Relaxed point defects in YF3 (Pnma)

Each is one defect in a periodic cell, named by the atoms that it adds and removes. Nearby atoms may have rearranged, and its site needn't be the most stable one. Unless it was free, the lattice is the bulk crystal's, which may come from another functional.

One interstitial Ag atom (AgF72Y24, charge +1), loosely relaxed in r2SCAN:
97
Lattice="6.3779 -6.8623 4.3746 -6.3779 -6.8623 -4.3746 6.3779 0 -8.7491" pbc="T T T"
F 2.135 -6.406 -11.471
Y 2.377 -8.534 -10.67
F 1.089 -7.277 -9.256
F 3.043 -5.09 -9.077
Y 5.522 -8.604 -8.954
Y 5.544 -1.702 -9.029
Y 0.807 -5.149 -8.561
F 5.312 -10.736 -8.25
F 3.32 -8.53 -8.345
F -1.083 -6.442 -8.327
F 5.384 -6.453 -8.155
F 5.341 -3.742 -8.075
F 2.123 -10.698 -7.086
F 8.452 -10.71 -7.077
F 8.529 -6.415 -7.078
F 8.55 -3.836 -7.062
F 0.115 -8.561 -6.95
F 2.071 -6.367 -6.974
F 6.515 -8.592 -6.913
Y 4.059 -5.14 -6.908
F 2.009 -3.942 -6.873
F 6.543 -1.663 -6.944
Y 4.025 -11.983 -6.849
F -0.243 -5.172 -6.376
Y 2.338 -8.581 -6.276
Y 8.716 -8.557 -6.272
F 6.24 -12.009 -6.23
F -2.202 -7.341 -6.156
F 6.258 -5.127 -6.169
F 4.251 -9.837 -6.106
F 4.248 -0.412 -6.094
F 4.216 -7.285 -6.026
F 4.178 -2.971 -6.043
F 7.46 -9.861 -4.853
F 1.014 -9.843 -4.91
F -5.323 -7.296 -4.925
F 7.441 -7.281 -4.899
F 0.963 -7.246 -4.895
F 7.447 -2.974 -4.918
F 1.12 -2.792 -4.868
F 3.013 -12.007 -4.779
F -3.386 -5.079 -4.816
F 3.293 -5.128 -4.802
Y 1.145 -4.951 -4.768
Y -0.92 -8.612 -4.736
Y 5.538 -8.577 -4.651
F 9.427 -5.115 -4.749
Y 5.54 -1.718 -4.689
Y 0.789 -11.989 -4.114
Y 7.212 -5.117 -4.101
F 3.34 -8.702 -4.013
F -3.081 -8.608 -4.014
F 9.69 -8.604 -4.011
F -1.367 -6.517 -3.978
F 3.318 -1.692 -4.027
F -1.132 -10.735 -3.895
F 5.282 -10.746 -3.947
F 11.684 -6.42 -3.884
F -0.835 -3.992 -3.898
F 5.362 -6.444 -3.82
F 5.345 -3.838 -3.842
F 2.454 -6.624 -2.893
F 2.057 -13.312 -2.752
F 2.059 -4.017 -2.834
F 2.119 -10.745 -2.726
F 8.513 -6.385 -2.735
Y 3.953 -12.063 -2.564
F 0.16 -8.691 -2.607
F 6.533 -8.619 -2.599
Y -2.429 -5.063 -2.561
F 0.098 -1.712 -2.559
Ag 0.34 -6.384 -2.545
Y 4.066 -5.171 -2.444
Y 8.73 -8.48 -1.968
Y 2.295 -1.752 -1.985
Y 2.45 -8.698 -1.878
F -0.146 -11.975 -1.828
F 6.24 -5.106 -1.808
F 4.303 -9.938 -1.653
F 4.157 -3.026 -1.712
F -2.167 -2.946 -1.726
F -2.124 -9.821 -1.649
F 4.321 -7.353 -1.624
F -2.096 -7.234 -1.626
F -0.549 -4.85 -1.378
F 7.377 -7.222 -0.583
F 1.042 -9.86 -0.515
F 1.091 -7.309 -0.526
F 1.07 -2.997 -0.535
F 2.96 -5.172 -0.446
Y 5.539 -8.571 -0.233
Y 0.818 -12.021 0.242
F 3.327 -8.637 0.375
Y 0.842 -5.072 0.401
F 5.285 -6.42 0.544
Y 4.039 -5.131 1.959
F 4.231 -7.28 2.722

One interstitial Ag atom (AgF72Y24, charge +3), loosely relaxed in r2SCAN:
97
Lattice="6.3779 -6.8623 4.3746 -6.3779 -6.8623 -4.3746 6.3779 0 -8.7491" pbc="T T T"
F 2.036 -6.526 -11.529
Y 2.349 -8.703 -10.39
F 1.064 -7.262 -9.257
Y 5.57 -8.498 -9.027
F 3.022 -5.117 -8.999
Y 5.538 -1.647 -8.918
Y 0.845 -5.128 -8.429
F 5.314 -3.893 -8.374
F 3.338 -8.571 -8.345
F 5.313 -6.345 -8.336
F 5.326 -13.225 -8.197
F 5.237 -10.633 -8.207
F -1.079 -6.447 -8.215
F 8.712 -10.879 -7.076
F 2.123 -10.704 -7.077
F 8.539 -6.406 -7.068
F 6.542 -8.563 -6.964
F 2.123 -6.429 -7.038
F 2.094 -3.863 -7.009
F 8.554 -3.823 -7.035
F 0.11 -8.593 -6.901
F 6.579 -1.736 -6.894
Y 3.967 -11.99 -6.838
Y 4.042 -5.133 -6.788
Y 2.414 -8.574 -6.267
Y 8.737 -8.543 -6.301
Y 2.329 -1.712 -6.321
F 6.264 -11.964 -6.194
F -0.21 -5.125 -6.207
F 6.258 -5.107 -6.207
F 4.302 -7.288 -6.092
F 4.287 -2.981 -6.112
F 4.248 -0.415 -6.063
F 4.256 -9.86 -6.026
F -2.085 -7.193 -5.93
F -5.359 -7.234 -5.011
F 1.147 -9.929 -4.895
F 7.489 -9.86 -4.927
F 1.074 -7.341 -4.897
F 7.45 -7.274 -4.894
F 3.046 -11.985 -4.761
F 3.058 -5.155 -4.78
F 1.039 -2.974 -4.798
F 7.38 -3.02 -4.798
Y -0.657 -8.739 -4.703
Y 5.578 -8.54 -4.678
F 9.406 -5.113 -4.723
Y 5.525 -1.718 -4.674
Ag -3.182 -6.834 -4.334
Y 0.853 -5.186 -4.185
Y 0.814 -12.067 -4.085
Y 7.181 -5.162 -4.056
F 3.344 -1.735 -4.096
F 3.361 -8.587 -4.001
F 9.702 -8.549 -3.961
F -1.041 -10.753 -3.874
F 5.376 -10.682 -3.926
F -2.913 -8.644 -3.773
F 5.309 -6.422 -3.848
F -1.107 -3.946 -3.79
F 5.267 -3.844 -3.813
F -0.995 -6.48 -3.723
F 2.159 -6.452 -2.762
F 2.137 -3.952 -2.774
F 2.236 -13.32 -2.726
Y 4.027 -11.859 -2.707
F 2.084 -10.719 -2.708
F 0.143 -8.598 -2.569
F 6.501 -8.587 -2.551
F 8.46 -6.413 -2.65
F -0.036 -1.747 -2.578
Y 4.025 -5.158 -2.432
Y 2.095 -1.847 -2.315
Y -2.036 -4.972 -1.966
Y 2.345 -8.538 -1.932
F -0.133 -11.962 -1.764
F 0.099 -5.103 -1.785
F 6.218 -5.133 -1.771
F 4.212 -9.88 -1.681
F 4.237 -7.293 -1.654
F -2.079 -9.837 -1.643
F -2.243 -7.235 -1.648
F -2.115 -2.849 -1.607
F 4.084 -2.848 -1.635
F 2.904 -11.909 -0.579
F 1.058 -9.804 -0.462
F 1.077 -7.25 -0.526
F 1.118 -2.905 -0.541
F 7.437 -7.35 -0.429
F 3.077 -5.112 -0.361
Y 5.478 -8.605 -0.302
Y 0.918 -5.1 0.334
Y 0.671 -11.811 0.367
F 3.313 -8.583 0.384
F 5.315 -6.449 0.56
Y 4.05 -5.156 1.962
F 4.24 -7.241 2.788

One interstitial Ag atom (AgF72Y24, charge -1), loosely relaxed in r2SCAN:
97
Lattice="6.3779 -6.8623 4.3746 -6.3779 -6.8623 -4.3746 6.3779 0 -8.7491" pbc="T T T"
F 2.063 -6.372 -11.487
Y 2.343 -8.539 -10.682
Y 5.589 -8.378 -9.184
F 1.071 -7.327 -9.23
F 3.022 -5.096 -9.154
F 5.055 -11.494 -9.112
Y 5.586 -1.759 -9.001
F 3.298 -8.508 -8.471
Y 0.839 -5.162 -8.447
F 5.295 -6.339 -8.297
F 5.339 -3.856 -8.211
F -1.047 -6.492 -8.135
F 6.95 -8.044 -7.287
F 2.16 -10.77 -7.154
F 8.539 -10.663 -7.145
F 2.165 -6.408 -7.105
F 8.722 -6.34 -7.121
F 2.136 -3.853 -7.09
F 8.585 -3.829 -7.061
Ag 5.746 -10.062 -7.003
F 0.107 -8.611 -6.967
Y 3.976 -12.161 -6.915
F 6.538 -1.806 -6.908
Y 4.036 -5.149 -6.836
Y 2.312 -8.579 -6.422
Y 2.328 -1.755 -6.26
Y 8.787 -8.472 -6.23
F 6.251 -5.154 -6.197
F -0.113 -5.149 -6.162
F 4.263 -7.337 -6.066
F 4.245 -3.021 -6.051
F -2.109 -7.293 -6.004
F 4.188 -0.509 -6.012
F 6.086 -12.273 -5.924
F 3.796 -9.867 -5.522
F 1.061 -9.847 -4.959
F 1.057 -7.286 -4.963
F 7.421 -9.833 -4.908
F -5.295 -7.32 -4.935
F 7.315 -7.316 -4.887
F 1.032 -3.005 -4.893
F 7.427 -3.007 -4.882
F 3.06 -12.162 -4.822
F 9.194 -5.328 -4.805
F -3.308 -5.123 -4.79
F 3.029 -5.124 -4.801
Y -0.82 -8.568 -4.654
Y 5.543 -1.724 -4.662
Y 5.422 -8.563 -4.473
Y 0.901 -12.001 -4.167
Y 7.147 -5.154 -4.09
Y 0.829 -5.142 -4.087
F 9.707 -8.552 -3.97
F -3.055 -8.538 -4.016
F 3.335 -1.759 -3.991
F -1.013 -10.701 -3.852
F -1.049 -6.402 -3.854
F -1.068 -3.84 -3.851
F 5.278 -3.849 -3.867
F 5.365 -10.732 -3.77
F 3.348 -8.333 -3.796
F 5.254 -6.393 -3.84
F 11.847 -6.637 -3.65
F 2.258 -10.685 -2.819
F 2.146 -6.371 -2.754
F 2.24 -13.324 -2.75
F 8.404 -6.506 -2.694
F 2.136 -3.823 -2.743
F 0.193 -8.496 -2.635
F 0.163 -1.737 -2.558
Y 4.057 -12.018 -2.454
F 6.491 -8.56 -2.504
Y -2.381 -5.081 -2.484
Y 3.996 -5.114 -2.444
F 0.185 -12.088 -2.049
Y 2.393 -8.54 -1.877
Y 2.384 -1.713 -1.916
F -2.089 -9.669 -1.78
F -0.154 -5.083 -1.803
F 6.227 -5.13 -1.829
F -2.197 -7.174 -1.723
F -2.123 -2.966 -1.651
F 4.262 -2.983 -1.663
F 4.272 -9.828 -1.635
F 4.253 -7.235 -1.596
F 1.007 -9.848 -0.669
F 1.111 -7.135 -0.686
F 7.431 -7.316 -0.483
F 3.01 -5.053 -0.466
F 1.096 -3.004 -0.505
Y 5.533 -8.543 -0.219
Y 0.845 -12.005 0.12
Y 0.904 -5.126 0.318
F 3.335 -8.558 0.408
F 5.312 -6.393 0.53
Y 4.16 -5.065 2.048
F 4.359 -7.259 2.786

One interstitial Ag atom (AgF72Y24, charge -3), loosely relaxed in r2SCAN:
97
Lattice="6.3779 -6.8623 4.3746 -6.3779 -6.8623 -4.3746 6.3779 0 -8.7491" pbc="T T T"
Y 2.353 -8.481 -10.627
F 2.029 -6.047 -10.32
F 4.21 -9.924 -10.161
Y 5.585 -1.694 -8.982
Y 5.549 -8.574 -8.941
F 1.005 -7.557 -8.95
F 3.365 -4.864 -8.83
Y 0.977 -5.162 -8.605
F -0.927 -6.176 -8.541
F 3.366 -8.536 -8.263
F 5.41 -6.399 -8.155
F 5.303 -10.681 -8.145
F 5.519 -3.8 -8.13
F -2.123 -7.616 -7.298
F 2.163 -10.717 -7.13
F 8.605 -10.671 -7.086
F 2.194 -6.383 -7.073
F 8.558 -6.446 -7.104
F 2.086 -3.877 -7.003
F 8.442 -3.935 -6.954
F 6.586 -1.561 -6.952
F 0.119 -8.662 -6.862
F 6.532 -8.573 -6.878
Y 4.046 -12.012 -6.832
Y 4.095 -5.118 -6.753
Y 2.295 -1.749 -6.359
Y 2.332 -8.557 -6.292
Y 8.782 -8.547 -6.28
F 6.221 -11.852 -6.24
F -0.222 -5.308 -6.136
F 6.247 -5.214 -6.11
F 4.328 -2.978 -6.13
F 4.205 -9.864 -5.979
F 4.268 -7.298 -6.03
F 4.176 -0.466 -6.013
F 1.073 -9.899 -4.989
F 0.85 -3.076 -5.003
F 7.546 -9.826 -4.887
F 1.08 -7.314 -4.915
F 7.456 -7.282 -4.894
F 7.311 -3.066 -4.901
F 3.042 -12.057 -4.831
Y 5.554 -8.593 -4.653
F 3.043 -5.165 -4.74
F 9.425 -5.208 -4.735
Y -0.886 -8.611 -4.627
Y 5.436 -1.687 -4.531
Ag -3.17 -6.868 -4.388
F 3.014 -2.093 -4.302
Y 0.842 -12.012 -4.184
Y 0.801 -5.169 -4.128
Y 7.206 -5.134 -4.089
F 3.342 -8.515 -3.998
F 9.724 -8.544 -3.992
F -0.979 -10.817 -3.915
F -1.175 -3.965 -3.851
F 5.232 -3.89 -3.854
F 5.465 -10.659 -3.828
F 5.306 -6.437 -3.849
F 11.694 -6.414 -3.795
F -2.741 -9.215 -3.566
F -0.765 -6.515 -3.51
F 2.158 -10.649 -2.959
F 2.049 -13.266 -2.842
F 2.121 -6.474 -2.716
F 8.488 -6.419 -2.699
F 2.088 -3.947 -2.721
F 0.076 -1.852 -2.666
F 0.154 -8.709 -2.552
F 6.519 -8.5 -2.631
Y 4.031 -12.123 -2.509
Y 3.979 -5.167 -2.464
Y -2.315 -5.165 -2.235
Y 2.318 -1.699 -2.152
Y 2.34 -8.657 -1.927
F 6.229 -5.154 -1.863
F -0.17 -11.873 -1.769
F 4.317 -9.786 -1.781
F -0.079 -5.013 -1.693
F 4.173 -3.028 -1.68
F 4.215 -7.268 -1.635
F -2.096 -2.92 -1.621
F -2.088 -7.304 -1.499
F 2.75 -11.396 -0.816
F 0.775 -0.349 -0.834
F 7.374 -7.336 -0.571
F 1.067 -7.276 -0.545
F 1.181 -2.892 -0.503
F 1.002 -9.773 -0.443
F 3.08 -5.132 -0.363
Y 5.483 -8.612 -0.279
Y 0.907 -11.985 0.284
Y 0.909 -5.109 0.282
F 3.315 -8.578 0.372
F 5.334 -6.449 0.561
Y 4.055 -5.065 1.939
F 4.268 -7.247 2.734

One interstitial Ag atom (AgF72Y24, charge -2, atomic moments summing to 0.8 μB), loosely relaxed in r2SCAN:
97
Lattice="6.3779 -6.8623 4.3746 -6.3779 -6.8623 -4.3746 6.3779 0 -8.7491" pbc="T T T"
F 2.067 -6.37 -11.484
Y 2.345 -8.531 -10.681
F 5.007 -11.497 -9.17
F 1.091 -7.333 -9.215
Y 5.576 -8.438 -9.117
F 3.041 -5.11 -9.129
Y 5.585 -1.754 -8.997
F 3.292 -8.538 -8.461
Y 0.85 -5.155 -8.417
F 5.3 -6.369 -8.258
F 5.344 -3.863 -8.202
F -1.031 -6.512 -8.084
F 7.103 -8.065 -7.442
F 2.164 -10.775 -7.174
F 8.562 -10.651 -7.141
F 2.152 -6.406 -7.092
F 8.576 -3.816 -7.09
F 0.113 -8.619 -6.965
F 2.158 -3.863 -7.04
Y 4.037 -12.107 -6.897
Ag 5.866 -10.042 -6.881
F 6.541 -1.791 -6.908
Y 4.042 -5.153 -6.819
Y 2.319 -8.587 -6.391
Y 2.349 -1.739 -6.257
Y 8.788 -8.485 -6.213
F 6.263 -5.154 -6.201
F -0.124 -5.13 -6.139
F -2.122 -7.289 -5.988
F 4.188 -7.288 -6.025
F 4.266 -3.016 -6.041
F 4.205 -0.501 -6.003
F 6.073 -12.324 -5.845
F 3.706 -9.933 -5.463
F 1.032 -9.858 -4.97
F 1.023 -7.269 -4.973
F 7.306 -7.334 -4.915
F 9.164 -5.325 -4.863
F 1.045 -2.996 -4.877
F 7.428 -3.012 -4.898
F 3.07 -12.21 -4.792
F 7.518 -9.876 -4.835
F -3.279 -5.104 -4.777
F 3.027 -5.092 -4.781
Y -0.827 -8.566 -4.652
Y 5.557 -1.713 -4.661
Y 5.362 -8.576 -4.447
Y 0.907 -12.003 -4.177
Y 7.157 -5.174 -4.095
Y 0.82 -5.127 -4.079
F 9.735 -8.554 -3.953
F -3.065 -8.535 -4.021
F 3.344 -1.751 -3.981
F -1.034 -10.708 -3.883
F 5.25 -6.365 -3.855
F -1.074 -3.828 -3.859
F 5.295 -3.837 -3.86
F 5.369 -10.755 -3.757
F 3.231 -8.306 -3.841
F -1.054 -6.401 -3.837
F 11.832 -6.626 -3.657
F 2.256 -10.688 -2.833
F 2.142 -6.342 -2.764
F 2.224 -13.324 -2.727
F 0.194 -8.527 -2.666
F 8.438 -6.501 -2.714
F 2.131 -3.809 -2.737
F 0.16 -1.732 -2.576
Y 4.044 -12.019 -2.452
F 6.535 -8.564 -2.48
Y -2.39 -5.087 -2.483
Y 3.999 -5.107 -2.465
F 0.161 -12.078 -2.086
Y 2.375 -8.525 -1.893
Y 2.369 -1.707 -1.911
F -2.098 -9.662 -1.804
F -0.17 -5.052 -1.808
F 6.232 -5.142 -1.834
F 4.265 -9.811 -1.666
F -2.188 -7.179 -1.695
F 4.255 -2.976 -1.671
F 4.247 -7.232 -1.629
F -2.114 -2.975 -1.638
F 1.052 -7.106 -0.777
F 1.015 -9.853 -0.703
F 1.064 -0.475 -0.557
F 7.447 -7.308 -0.482
F 3.003 -5.056 -0.487
F 1.084 -3.011 -0.516
Y 5.539 -8.54 -0.249
Y 0.817 -11.98 0.101
Y 0.893 -5.14 0.306
F 3.357 -8.551 0.395
F 5.311 -6.4 0.502
F 2.352 -6.334 1.595
Y 4.143 -5.069 2.013
F 4.356 -7.267 2.776

One interstitial Ag atom (AgF72Y24, charge +2, atomic moments summing to 1 μB), loosely relaxed in r2SCAN:
97
Lattice="6.3779 -6.8623 4.3746 -6.3779 -6.8623 -4.3746 6.3779 0 -8.7491" pbc="T T T"
F 2.128 -6.375 -11.491
Y 2.366 -8.529 -10.685
F 1.063 -7.275 -9.3
F 3.05 -5.077 -9.147
Y 5.563 -1.692 -9.032
Y 5.376 -8.663 -8.662
Y 0.825 -5.139 -8.541
F 3.213 -8.555 -8.353
F -1.07 -6.447 -8.298
F 5.284 -10.802 -8.225
F 5.411 -6.422 -8.216
F 5.329 -3.805 -8.203
F 2.146 -10.71 -7.087
F 8.423 -10.645 -7.109
F 2.108 -6.402 -7.052
F 8.546 -6.4 -7.073
F 8.612 -3.808 -7.054
F 0.103 -8.6 -6.971
F 2.075 -3.91 -6.996
F 6.546 -1.708 -6.969
Y 4.033 -5.126 -6.904
Y 4.016 -12.024 -6.816
F 6.553 -8.566 -6.843
Y 2.336 -8.578 -6.261
F -0.19 -5.147 -6.323
Y 2.35 -1.674 -6.346
F 6.242 -12.001 -6.216
Y 8.749 -8.517 -6.225
F 6.264 -5.099 -6.191
F 4.282 -9.802 -6.146
F -2.18 -7.304 -6.096
F 4.26 -7.3 -6.105
F 4.222 -2.99 -6.083
F 4.248 -0.438 -6.091
F 1.043 -9.895 -4.957
Y -0.89 -8.678 -4.856
F -5.3 -7.286 -4.927
F 0.964 -7.282 -4.944
F 7.437 -7.255 -4.874
F 7.438 -2.988 -4.929
F 1.086 -2.891 -4.93
F 3.036 -11.998 -4.764
F 7.463 -9.832 -4.844
F -3.341 -5.063 -4.778
F 3.168 -5.146 -4.808
F 9.428 -5.132 -4.751
Y 5.544 -1.729 -4.709
Y 5.543 -8.564 -4.62
Y 1.005 -5.037 -4.519
Y 0.807 -12.01 -4.134
Y 7.204 -5.111 -4.079
F -2.974 -8.552 -3.973
F 3.323 -8.623 -4.008
F 9.71 -8.571 -4.025
F 3.321 -1.707 -4.04
F -1.104 -10.728 -3.897
F 5.287 -10.734 -3.941
F -1.133 -6.404 -3.916
F 5.311 -6.427 -3.859
F 11.707 -6.435 -3.871
F -0.918 -3.91 -3.872
F 5.311 -3.85 -3.861
F 0.302 -8.751 -2.811
F 2.178 -6.494 -2.838
F 2.043 -3.937 -2.811
F 2.095 -13.296 -2.748
F 2.137 -10.749 -2.708
F 8.501 -6.402 -2.705
Y 3.995 -12.048 -2.563
F 6.506 -8.566 -2.574
Y -2.488 -4.981 -2.558
F 0.109 -1.708 -2.574
Y 4.005 -5.174 -2.478
Ag -0.001 -6.843 -2.216
Y 2.292 -1.726 -2.013
Y 2.486 -8.722 -1.86
F -0.121 -11.991 -1.838
F 6.203 -5.127 -1.819
F 4.327 -9.922 -1.676
F 4.244 -7.327 -1.667
F -2.144 -2.953 -1.709
F 4.133 -3.031 -1.734
F -2.051 -9.767 -1.606
F -2.182 -7.206 -1.577
F -0.32 -4.948 -1.593
F 0.92 -9.796 -0.542
F 1.121 -7.301 -0.505
F 7.416 -7.263 -0.548
F 1.096 -2.974 -0.519
F 2.966 -5.15 -0.441
Y 5.554 -8.55 -0.264
Y 0.816 -12.014 0.227
F 3.33 -8.639 0.366
Y 0.884 -5.02 0.442
F 5.29 -6.414 0.516
Y 4.074 -5.115 1.972
F 4.271 -7.269 2.707

One interstitial Ag atom (AgF144Y48, atomic moments summing to 0.8 μB), relaxed in r2SCAN:
193
Lattice="0 -13.7245 0 12.7558 -6.8623 0 0 -6.8623 13.1237" pbc="T T T"
Y 0.814 -12.008 0.25
F 3.313 -8.575 0.35
Y 0.838 -5.134 0.255
Y 7.207 -5.147 0.282
F 9.729 -15.584 0.369
F 3.318 -15.449 0.357
F 5.143 -13.319 0.368
F 9.717 -8.574 0.373
F 11.693 -20.167 0.515
F 11.69 -17.604 0.509
F 5.426 -10.754 0.49
F 5.314 -6.435 0.527
F 5.301 -3.872 0.508
F 11.724 -13.295 0.555
F 11.722 -10.711 0.551
F 8.899 -13.436 1.38
F 2.134 -13.283 1.635
F 8.543 -10.759 1.608
F 2.073 -10.704 1.633
F 2.139 -3.848 1.649
F 8.527 -17.621 1.68
F 2.123 -6.403 1.652
F 8.509 -6.45 1.656
F 6.534 -15.571 1.799
Y 3.97 -11.93 1.837
F 0.121 -8.582 1.794
F 6.514 -8.592 1.81
F 0.146 -1.707 1.798
Y 10.409 -18.905 1.907
Y 4.024 -5.136 1.917
Y 10.458 -12.005 1.974
Ag 6.705 -13.228 2.209
Y 2.359 -15.425 2.439
Y 8.724 -8.601 2.444
Y 2.312 -8.53 2.431
Y 8.81 -15.527 2.48
F 12.609 -18.883 2.565
F 12.646 -11.999 2.589
F 4.135 -9.738 2.637
F 6.236 -5.154 2.559
F 10.658 -16.769 2.728
F 4.242 -16.719 2.727
F 4.261 -14.154 2.722
F 10.616 -9.85 2.731
F 4.227 -7.256 2.715
F 10.614 -7.308 2.709
F 10.669 -14.195 2.788
F 5.672 -11.459 3.12
F 1.067 -14.152 3.837
F 1.062 -9.848 3.844
F 7.435 -7.302 3.84
F 1.064 -2.984 3.848
F 7.429 -16.79 3.855
F 7.48 -9.828 3.903
F 1.051 -7.281 3.856
F 9.436 -18.883 3.995
F 7.523 -14.343 4.033
F 3.041 -11.982 3.972
F 9.402 -12.012 4.023
F 3.045 -5.137 3.992
Y 11.94 -15.444 4.136
Y 5.525 -8.591 4.083
Y 11.923 -8.568 4.106
Y 5.519 -15.5 4.182
Y 7.222 -18.905 4.641
Y 0.852 -12.008 4.625
Y 0.847 -5.13 4.655
F 9.741 -15.499 4.781
F 3.33 -15.437 4.768
Y 7.188 -11.909 4.788
F 3.336 -8.565 4.779
F 9.727 -8.565 4.782
F 11.709 -20.15 4.891
F 5.314 -17.623 4.896
F 11.722 -17.592 4.91
F 5.371 -13.304 4.948
F 11.713 -13.277 4.919
F 11.698 -10.723 4.893
F 5.32 -6.442 4.887
F 5.343 -10.556 5.208
F 2.139 -17.587 6.043
F 2.137 -13.29 6.027
F 2.13 -10.725 6.03
F 2.133 -6.424 6.04
F 8.519 -20.149 6.051
F 8.508 -17.601 6.05
F 8.517 -13.265 6.086
F 8.533 -10.698 6.091
F 6.496 -15.482 6.231
F 0.146 -15.435 6.176
F 0.141 -8.578 6.195
F 6.538 -8.505 6.203
Y 4.024 -18.885 6.288
Y 10.413 -18.867 6.279
Y 4.012 -12.002 6.306
Y 10.418 -12.002 6.308
Y 2.354 -15.439 6.838
Y 8.729 -15.441 6.833
Y 2.356 -8.575 6.839
F 6.244 -18.881 6.922
F 12.617 -18.875 6.949
F 12.621 -11.995 6.943
Y 8.735 -8.554 6.852
F 6.24 -12.038 7.001
F 10.63 -21.003 7.094
F 4.245 -16.719 7.063
F 10.618 -16.726 7.087
F 4.242 -14.157 7.089
F 10.624 -14.16 7.075
F 10.634 -9.847 7.092
F 4.246 -7.3 7.069
F 4.17 -9.871 7.204
F 1.055 -16.719 8.219
F 7.454 -16.724 8.24
F 1.065 -14.158 8.224
F 7.44 -14.163 8.24
F 1.067 -9.856 8.227
F 7.425 -9.854 8.231
F 1.049 -7.284 8.219
F 7.458 -21.01 8.264
F 3.044 -18.878 8.363
F 9.436 -18.87 8.384
F 3.053 -12.035 8.37
F 9.431 -11.998 8.382
Y 11.925 -22.3 8.476
Y 5.545 -15.439 8.479
Y 11.922 -15.433 8.464
Y 5.539 -8.572 8.473
Y 0.824 -18.865 9.014
Y 7.209 -18.864 8.984
Y 0.853 -12.01 9.007
Y 7.214 -12.005 9.043
F 9.706 -22.281 9.14
F 3.333 -15.441 9.13
F 9.708 -15.435 9.117
F 3.314 -8.533 9.138
F 5.316 -20.145 9.222
F 5.303 -17.585 9.224
F 11.719 -17.584 9.244
F 11.701 -24.448 9.26
F 11.717 -20.159 9.27
F 5.327 -13.295 9.282
F 11.691 -13.286 9.259
F 5.333 -10.727 9.294
F 2.098 -20.138 10.411
F 2.129 -17.572 10.388
F 8.488 -17.591 10.447
F 2.136 -13.295 10.417
F 8.514 -13.275 10.415
F 2.138 -10.731 10.401
F 8.509 -10.715 10.419
F 8.486 -20.114 10.471
F 0.143 -15.426 10.546
F 6.521 -15.44 10.545
F 0.135 -8.569 10.536
F 6.513 -22.305 10.551
Y 3.993 -18.875 10.617
Y 10.432 -18.857 10.607
Y 4.029 -12.018 10.665
Y 10.405 -11.995 10.659
Y 8.732 -22.312 11.213
F 6.203 -18.852 11.191
Y 2.355 -15.441 11.211
Y 8.742 -15.397 11.179
Y 2.335 -8.573 11.185
F 12.608 -25.729 11.303
F 12.617 -18.864 11.307
F 6.239 -12.008 11.325
F 10.64 -23.577 11.421
F 4.223 -21.043 11.372
F 4.257 -16.733 11.45
F 10.637 -16.688 11.412
F 4.231 -9.87 11.442
F 10.6 -21.009 11.48
F 4.252 -14.161 11.456
F 10.628 -14.136 11.455
F 7.421 -23.593 12.597
F 7.396 -21.033 12.577
F 1.034 -16.72 12.576
F 7.471 -16.618 12.584
F 1.057 -14.154 12.6
F 7.421 -14.131 12.588
F 1.051 -9.859 12.578
F 1.045 -7.296 12.589
F 3.001 -18.82 12.688
F 9.581 -18.767 12.657
F 3.047 -12.01 12.731
F 9.415 -12.004 12.735
Y 5.51 -22.32 12.802
Y 11.916 -22.301 12.845
Y 11.917 -15.448 12.846
Y 5.532 -15.433 12.857
Y 7.412 -18.786 13.029
